Relaxed crystal structures

CuGaSnS4 (I-4), relaxed in r2SCAN:
{"group": "I-4", "cell": {"a": 5.425, "c": 10.465}, "sites": [["Cu", "2a", 0, 0, 0], ["Ga", "2c", 0, 0.5, 0.25], ["Sn", "2b", 0, 0, 0.5], ["S", "8g", 0.2387, 0.2416, 0.8676]]}

CuGa2AsSe2 (I-4m2), relaxed in r2SCAN:
{"group": "I-4m2", "cell": {"a": 3.963, "c": 16.921}, "sites": [["Cu", "2a", 0, 0, 0], ["Ga", "4e", 0, 0, 0.3337], ["As", "2c", 0, 0.5, 0.25], ["Se", "4f", 0, 0.5, 0.5803]]}

CuBe2GaSe4 (I-42m), relaxed in r2SCAN:
{"group": "I-42m", "cell": {"a": 5.37, "c": 10.769}, "sites": [["Cu", "2a", 0, 0, 0], ["Be", "4d", 0, 0.5, 0.25], ["Ga", "2b", 0, 0, 0.5], ["Se", "8i", 0.248, 0.248, 0.1355]]}

CuBe2GaSe4 (I-4), relaxed in r2SCAN:
{"group": "I-4", "cell": {"a": 5.376, "c": 10.695}, "sites": [["Be", "2a", 0, 0, 0], ["Be", "2c", 0, 0.5, 0.25], ["Ga", "2b", 0, 0, 0.5], ["Cu", "2d", 0, 0.5, 0.75], ["Se", "8g", 0.276, 0.2518, 0.627]]}

Cu3Ga3SiSe8 (P-4), relaxed in r2SCAN:
{"group": "P-4", "cell": {"a": 5.612, "c": 10.688}, "sites": [["Cu", "1a", 0, 0, 0], ["Cu", "2g", 0, 0.5, 0.2611], ["Ga", "1c", 0.5, 0.5, 0], ["Ga", "2g", 0, 0.5, 0.7418], ["Si", "1b", 0, 0, 0.5], ["Se", "4h", 0.2479, 0.2488, 0.3895], ["Se", "4h", 0.247, 0.7483, 0.1297]]}

Cu3Ga3SnSe8 (P-4), relaxed in r2SCAN:
{"group": "P-4", "cell": {"a": 5.609, "c": 11.157}, "sites": [["Cu", "1a", 0, 0, 0], ["Cu", "2g", 0, 0.5, 0.2528], ["Ga", "1c", 0.5, 0.5, 0], ["Ga", "2g", 0, 0.5, 0.7531], ["Sn", "1b", 0, 0, 0.5], ["Se", "4h", 0.2714, 0.269, 0.3731], ["Se", "4h", 0.2444, 0.7489, 0.1242]]}
